Relaxed structures from a DFT study of the aqueous equilibrium [Zr(OH)3(H2O)3]⁺ ⇌ [Zr(OH)4(H2O)2] + H⁺

They can include metastable forms and fragments. Learned potentials proposed many of the starting structures.

A dissolved species (9 H, 6 O and 1 Zr atoms, charge +1, singlet), relaxed in B3LYP-D4 in a continuum of water:
16
pbc="F F F"
Zr -0.525 -0.58 -0.007
O -1.009 -1.308 -1.787
O -2.309 -0.17 0.76
O -0.466 1.511 -0.999
O -0.04 -2.233 0.978
O 0.386 0.703 1.691
O 1.689 -0.439 -0.664
H -2.889 0.591 0.616
H 0.35 -2.346 1.857
H -0.167 1.386 2.105
H -0.455 -1.544 -2.543
H 2.364 -0.872 -0.117
H -0.301 1.567 -1.955
H 1.275 1.085 1.604
H 2.067 0.41 -0.948
H 0.03 2.239 -0.59

A dissolved species (11 H, 7 O and 1 Zr atoms, charge +1, singlet), relaxed in B3LYP-D4 in a continuum of water:
19
pbc="F F F"
Zr 0.284 -0.215 -0.323
O 1.307 -1.799 1.016
O -1.408 -1.295 -0.421
O -1.366 1.586 -0.23
O -0.442 -0.078 1.981
O -0.028 0.821 -2.369
O 1.488 -1.181 -1.626
O 1.467 1.28 0.32
H 2.244 -2.005 0.867
H 1.197 -1.647 1.969
H -2.265 -1.199 0.018
H -2.209 1.317 0.171
H -1.069 2.355 0.283
H -1.385 -0.266 2.11
H -0.285 0.786 2.395
H -0.852 1.323 -2.481
H 0.089 0.273 -3.162
H 1.912 -2.039 -1.482
H 1.319 1.984 0.966

A dissolved species (7 H, 5 O and 1 Zr atoms, charge +1, singlet), relaxed in B3LYP-D4 in a continuum of water:
13
pbc="F F F"
Zr 0.133 -0.018 -0.096
O -0.956 1.033 -1.768
O 0.481 1.674 0.856
O 1.019 -1.249 1.576
O -1.438 -1.206 0.034
O 1.646 -0.443 -1.283
H -0.106 2.096 1.502
H 1.827 -0.948 2.026
H -2.218 -1.1 0.599
H 1.71 -1.224 -1.855
H -1.923 1.128 -1.724
H 0.433 -1.609 2.264
H -0.607 1.865 -2.13

A dissolved species with 12 outer waters (33 H, 18 O and 1 Zr atoms, charge +1, singlet), relaxed in B3LYP-D4 in a continuum of water:
52
pbc="F F F"
Zr -0.864 -0.073 0.147
O -0.822 -0.845 -1.682
O -2.86 0.181 0.428
O -0.929 1.997 -0.82
O -0.575 -1.743 1.194
O -0.572 1.104 2.132
O 1.322 0.469 0.106
H -3.353 0.89 -0.01
H -0.533 -1.813 2.177
H -1.285 0.916 2.802
H -1.063 -0.53 -2.58
H 1.969 -0.077 0.623
H -0.48 2.121 -1.696
H 0.273 0.856 2.594
H 1.752 0.638 -0.777
H -0.696 2.761 -0.233
O 1.656 -3.077 0.227
H 0.809 -2.686 0.555
H 1.717 -2.76 -0.701
O -1.062 -0.018 -4.317
H -1.845 0.001 -4.885
H -0.442 -0.691 -4.705
O -2.363 0.319 3.983
H -3.17 -0.055 3.538
H -2.676 0.873 4.713
O 0.244 2.086 -3.255
H 0.244 2.89 -3.796
H -0.264 1.403 -3.763
O 2.999 -1.132 1.497
H 2.635 -1.953 1.063
H 3.942 -1.091 1.28
O 0.751 -1.907 -5.031
H 1.473 -1.595 -5.598
H 1.145 -1.98 -4.127
O 2.44 0.803 -2.301
H 1.746 1.342 -2.755
H 3.259 1.319 -2.343
O 1.6 0.159 3.456
H 2.145 0.673 4.071
H 2.223 -0.293 2.839
O 1.574 -1.912 -2.381
H 2.107 -1.091 -2.376
H 0.679 -1.582 -2.102
O -0.438 3.723 1.196
H -0.436 2.887 1.714
H 0.465 4.067 1.267
O -4.274 -0.806 2.467
H -3.816 -0.457 1.652
H -5.154 -0.402 2.46
O -0.417 -1.708 3.984
H 0.372 -1.126 3.951
H -1.153 -1.073 4.12

A dissolved species with 12 outer waters (33 H, 18 O and 1 Zr atoms, charge +1, singlet), relaxed in B3LYP-D4 in a continuum of water:
52
pbc="F F F"
Zr -0.999 -0.13 -0.941
O -0.8 -1.087 -2.687
O -3.001 0.204 -0.862
O -0.891 1.879 -1.958
O -0.872 -1.745 0.25
O -0.748 1.063 0.984
O 1.269 0.188 -0.97
H -3.594 -0.427 -0.427
H -1.079 -1.69 1.202
H -1.108 2.001 1.054
H -0.113 -1.78 -2.843
H 1.807 -0.441 -0.419
H -0.675 1.793 -2.922
H 0.153 1.034 1.41
H 1.613 1.078 -0.719
H -0.463 2.703 -1.601
O -1.744 3.503 1.041
H -1.112 3.885 0.395
H -2.564 3.314 0.52
O 1.105 -3.08 -2.914
H 1.193 -3.283 -1.949
H 1.972 -2.736 -3.179
O 1.15 -3.445 -0.2
H 0.333 -2.913 -0.001
H 1.026 -4.333 0.209
O 0.246 4.013 -0.822
H 0.531 4.783 -1.337
H 1.064 3.601 -0.448
O 0.515 0.056 4.578
H -0.264 -0.332 4.113
H 0.94 -0.69 5.027
O 2.272 2.503 0.144
H 2.169 2.082 1.027
H 3.214 2.714 0.051
O 2.639 -1.413 0.718
H 2.216 -2.277 0.468
H 3.589 -1.519 0.559
O -1.529 -0.803 2.92
H -1.474 -0.03 2.315
H -2.452 -0.839 3.214
O -0.491 0.983 -4.477
H 0.423 1.013 -4.799
H -0.56 0.13 -3.978
O 1.651 0.782 2.188
H 1.363 0.551 3.106
H 2.009 -0.046 1.801
O -3.959 2.683 -0.351
H -3.633 1.774 -0.59
H -4.107 3.13 -1.198
O 0.895 -5.971 0.909
H 0.154 -6.472 0.531
H 0.716 -5.959 1.863

A dissolved species with 12 outer waters (33 H, 18 O and 1 Zr atoms, charge +1, singlet), relaxed in B3LYP-D4 in a continuum of water:
52
pbc="F F F"
Zr -1.594 -0.807 -0.831
O -1.697 -0.897 -2.876
O -3.502 -0.451 -0.389
O -1.299 1.479 -1.207
O -1.5 -2.742 -0.4
O -1.099 -0.081 1.254
O 0.646 -0.809 -1.028
H -3.934 0.401 -0.223
H -0.743 -3.361 -0.539
H -1.755 0.536 1.692
H -1.417 -1.703 -3.334
H 1.276 -1.104 -0.315
H -1.145 1.664 -2.166
H -0.194 0.238 1.512
H 1.098 -0.083 -1.542
H -0.528 1.911 -0.732
O -0.647 1.349 -3.845
H -1.089 1.733 -4.616
H -1.063 0.458 -3.682
O 2.352 -1.512 0.904
H 3.279 -1.684 0.61
H 2.039 -2.32 1.377
O -2.875 1.574 2.342
H -2.454 2.257 2.886
H -3.189 2.043 1.529
O -1.343 -2.779 2.375
H -1.528 -2.905 1.413
H -1.25 -1.81 2.418
O 4.924 -1.97 0.063
H 5.543 -1.288 0.37
H 5 -1.946 -0.905
O 1.374 0.763 1.895
H 1.578 0.928 2.827
H 1.876 -0.052 1.629
O 0.848 2.571 -0.108
H 1.11 2.029 0.671
H 0.787 3.508 0.193
O 0.602 5.213 0.615
H -0.042 5.349 1.328
H 1.418 5.623 0.943
O 1.195 -3.696 2.066
H 1.527 -4.225 2.806
H 0.281 -3.393 2.316
O 1.756 1.239 -2.375
H 1.559 1.867 -1.645
H 1.03 1.377 -3.019
O 0.669 -4.444 -0.548
H 1.365 -4.055 -1.1
H 0.961 -4.279 0.378
O -3.615 2.528 -0.099
H -3.802 3.457 -0.298
H -2.791 2.302 -0.589

A dissolved species with 12 outer waters (33 H, 18 O and 1 Zr atoms, charge +1, singlet), relaxed in B3LYP-D4 in a continuum of water:
52
pbc="F F F"
Zr -1.513 0.228 -0.174
O -2.337 -0.028 -1.998
O -3.136 0.583 0.989
O -1.482 2.48 -0.698
O -1.254 -1.65 0.437
O -0.228 1.036 1.452
O 0.458 0.246 -1.26
H -3.585 1.434 1.09
H -0.957 -1.87 1.353
H -0.538 1.195 2.389
H -2.382 0.704 -2.642
H 1.343 -0.028 -0.905
H -1.741 2.628 -1.641
H 0.713 1.336 1.367
H 0.625 0.907 -1.977
H -0.607 2.933 -0.597
O 2.303 -3.133 -0.072
H 2.963 -3.715 -0.48
H 1.473 -3.24 -0.621
O -0.064 -3.356 -1.295
H -0.541 -2.787 -0.636
H -0.247 -2.901 -2.149
O 0.848 2.244 -3.047
H 1.615 2.254 -3.639
H 1.053 2.869 -2.311
O -0.917 -1.863 -3.506
H -0.206 -1.349 -3.915
H -1.428 -1.203 -2.973
O 2.314 1.792 1.034
H 2.672 0.966 0.632
H 2.898 2.018 1.774
O -1.166 1.382 3.915
H -0.533 1.158 4.614
H -1.813 0.63 3.895
O -2.888 -0.68 3.413
H -3.041 -0.282 2.518
H -2.209 -1.364 3.265
O -1.869 2.432 -3.398
H -0.891 2.436 -3.513
H -2.216 3.132 -3.97
O 2.879 -0.502 -0.343
H 2.741 -1.477 -0.203
H 3.549 -0.428 -1.039
O 1.032 3.554 -0.657
H 1.218 4.483 -0.454
H 1.585 3.018 -0.04
O -0.393 -2.147 3.007
H 0.287 -2.854 2.851
H 0.118 -1.355 3.235
O 1.454 -4.044 2.395
H 1.825 -3.74 1.53
H 2.212 -4.078 2.999

A dissolved species with 12 outer waters (35 H, 19 O and 1 Zr atoms, charge +1, singlet), relaxed in B3LYP-D4 in a continuum of water:
55
pbc="F F F"
Zr 1.615 0.586 -0.788
O 1.907 2.556 -0.18
O 3.582 0.523 -0.243
O -0.092 -0.733 -1.581
O 2.104 0.602 -2.738
O 0.284 0.533 1.046
O 1.95 -1.539 -0.074
O -0.329 2.064 -1.677
H 2.754 2.745 0.25
H 4.083 -0.305 -0.275
H -0.937 -0.863 -1.086
H -0.324 -0.738 -2.548
H 1.485 0.592 -3.482
H -0.321 1.293 1.26
H -0.187 -0.306 1.328
H 2.503 -1.689 0.743
H 1.237 -2.224 -0.066
H -1.225 1.781 -1.374
H -0.253 2.98 -1.345
O 3.369 -1.816 2.179
H 3.198 -2.652 2.637
H 2.886 -1.126 2.705
O -0.928 -1.657 1.921
H -0.517 -2.432 1.474
H -0.686 -1.703 2.873
O 1.903 0.141 3.391
H 1.429 0.422 2.581
H 1.231 -0.375 3.886
O -1.973 -3.513 -1.577
H -2.664 -4.174 -1.42
H -2.332 -2.671 -1.218
O -1.393 2.595 1.536
H -0.934 3.375 1.129
H -1.627 2.845 2.441
O -0.431 1.95 -4.426
H -1.182 2.469 -4.75
H -0.417 2.091 -3.448
O 0.018 4.309 0.036
H 0.856 3.748 0.023
H 0.292 5.236 0.083
O -2.502 -1.119 -0.304
H -2.179 -1.247 0.611
H -2.763 -0.17 -0.371
O -2.804 1.564 -0.541
H -2.488 1.992 0.291
H -3.579 2.067 -0.831
O 0.107 -3.521 0.191
H -0.622 -3.635 -0.472
H 0.46 -4.406 0.367
O -0.081 -1.49 4.568
H 0.245 -2.289 5.013
H -0.71 -1.094 5.192
O -0.702 -0.751 -4.196
H -1.615 -1.04 -4.345
H -0.696 0.218 -4.397

A dissolved species with 12 outer waters (35 H, 19 O and 1 Zr atoms, charge +1, singlet), relaxed in B3LYP-D4 in a continuum of water:
55
pbc="F F F"
Zr 0.055 0.183 0.167
O 0.796 1.598 1.459
O 1.884 -0.666 0.493
O -2.063 -0.387 -1.003
O 0.465 1.07 -1.621
O -1.066 -0.892 1.742
O 0.043 -1.95 -0.869
O -1.627 1.905 0.478
H 1.728 1.551 1.749
H 2.574 -0.166 0.98
H -2.881 -0.13 -0.533
H -2.091 0.02 -1.901
H -0.214 1.172 -2.321
H -1.734 -0.486 2.357
H -0.957 -1.863 1.936
H 0.722 -2.565 -0.528
H -0.809 -2.45 -0.797
H -2.556 1.578 0.478
H -1.528 2.361 1.34
O -2.814 0.466 3.237
H -3.084 0.166 4.118
H -2.244 1.263 3.372
O 1.825 -3.265 0.876
H 2.674 -3.73 0.856
H 2.02 -2.284 0.832
O -1.007 2.507 3.146
H -0.189 2.21 2.651
H -0.801 3.356 3.563
O -2.073 -3.608 -0.34
H -1.71 -3.703 0.569
H -2.912 -3.136 -0.225
O -4.021 0.572 0.749
H -3.814 0.5 1.709
H -4.885 1.003 0.682
O 4.556 2.213 -0.502
H 3.727 2.572 -0.915
H 5.151 2.974 -0.424
O -1.61 0.675 -3.464
H -2.158 1.178 -4.085
H -1.135 -0.016 -3.994
O 2.124 -0.478 -3.161
H 2.717 0.114 -3.647
H 1.609 0.113 -2.555
O -0.616 -3.506 2.029
H -0.658 -3.949 2.89
H 0.326 -3.556 1.728
O 2.232 3.111 -1.615
H 1.562 2.376 -1.607
H 1.848 3.804 -1.057
O -0.089 -1.272 -4.588
H 0.079 -1.223 -5.541
H 0.769 -1.026 -4.158
O 3.576 1.144 1.788
H 4.035 1.565 1.016
H 4.253 0.988 2.463

A dissolved species with 12 outer waters (35 H, 19 O and 1 Zr atoms, charge +1, singlet), relaxed in B3LYP-D4 in a continuum of water:
55
pbc="F F F"
Zr 1.204 -0.551 0.183
O 2.416 1.08 -0.077
O 2.873 -1.368 1.083
O -1.065 -1.176 -0.192
O 1.457 -1.718 -1.414
O 0.06 0.865 1.618
O 0.453 -1.911 1.898
O 0.139 0.943 -1.59
H 3.11 1.252 0.598
H 3.741 -1.059 0.783
H -1.687 -0.425 -0.246
H -1.162 -1.673 -1.05
H 0.721 -2.039 -1.976
H -0.284 1.739 1.294
H -0.685 0.432 2.116
H 1.053 -1.897 2.687
H -0.441 -1.669 2.235
H -0.826 1.019 -1.438
H 0.476 1.864 -1.503
O -1.009 -2.509 -2.5
H -1.294 -3.451 -2.546
H -1.303 -2.074 -3.338
O 0.573 0.391 -4.27
H 0.623 1.254 -4.708
H 0.443 0.596 -3.314
O -0.935 3.164 0.636
H -1.144 3.897 1.234
H -0.165 3.451 0.089
O -1.796 -0.632 2.845
H -2.663 -0.473 2.386
H -1.959 -0.523 3.794
O -2.51 1.264 -0.557
H -3.101 1.593 -1.251
H -2.103 2.059 -0.137
O 4.179 1.616 2.055
H 4.458 2.543 2.076
H 3.44 1.556 2.706
O 1.959 1.208 3.653
H 1.663 1.843 4.322
H 1.245 1.174 2.977
O 1.315 3.307 -0.857
H 1.864 3.855 -1.435
H 1.885 2.545 -0.524
O -4.002 -0.096 1.382
H -4.646 0.486 1.813
H -3.571 0.459 0.693
O -1.594 -1.167 -4.819
H -2.397 -0.627 -4.774
H -0.845 -0.53 -4.697
O 2.469 -1.573 3.721
H 2.843 -1.519 2.802
H 2.294 -0.632 3.932
O -1.756 -5.172 -2.513
H -1.312 -5.686 -3.206
H -2.702 -5.307 -2.682

A dissolved species with 12 outer waters (35 H, 19 O and 1 Zr atoms, charge +1, singlet), relaxed in B3LYP-D4 in a continuum of water:
55
pbc="F F F"
Zr 1.468 1.009 -0.112
O 1.745 1.825 1.74
O 3.416 0.447 0.065
O -0.312 0.687 -1.601
O 2.046 2.422 -1.483
O 0.089 -0.405 1.1
O 1.72 -0.991 -1.181
O -0.309 2.799 0.254
H 2.384 1.409 2.36
H 3.998 0.908 0.688
H -1.195 1.114 -1.493
H -0.163 0.521 -2.562
H 1.415 3.082 -1.808
H -0.541 -0.038 1.776
H -0.449 -1.06 0.578
H 2.284 -1.681 -0.739
H 1.002 -1.464 -1.663
H -1.197 2.613 -0.123
H -0.458 2.943 1.215
O -6.025 -1.038 0.727
H -6.308 -1.604 -0.009
H -6.229 -1.554 1.523
O 2.046 -1.828 2.493
H 1.647 -2.438 3.132
H 1.292 -1.364 2.059
O 2.728 1.102 -3.77
H 3.051 1.751 -4.412
H 2.535 1.622 -2.944
O -3.404 -0.224 0.588
H -4.331 -0.561 0.627
H -2.851 -0.948 0.217
O 3.147 -2.831 0.173
H 2.797 -2.593 1.065
H 2.836 -3.735 0.011
O 0.289 0.026 -4.17
H 1.203 0.419 -4.153
H -0.177 0.439 -4.912
O -0.382 2.784 3.037
H -0.987 2.014 3.055
H 0.475 2.403 2.7
O -1.887 0.426 2.742
H -2.061 -0.169 3.486
H -2.566 0.207 2.052
O -0.209 -2.236 -2.71
H -0.104 -1.544 -3.404
H 0.066 -3.074 -3.112
O -2.629 1.873 -0.897
H -3.3 2.237 -1.492
H -3.057 1.141 -0.379
O 3.453 0.364 3.459
H 2.986 -0.47 3.218
H 3.268 0.494 4.401
O -1.515 -2.078 -0.282
H -1.148 -2.168 -1.192
H -1.591 -2.981 0.062
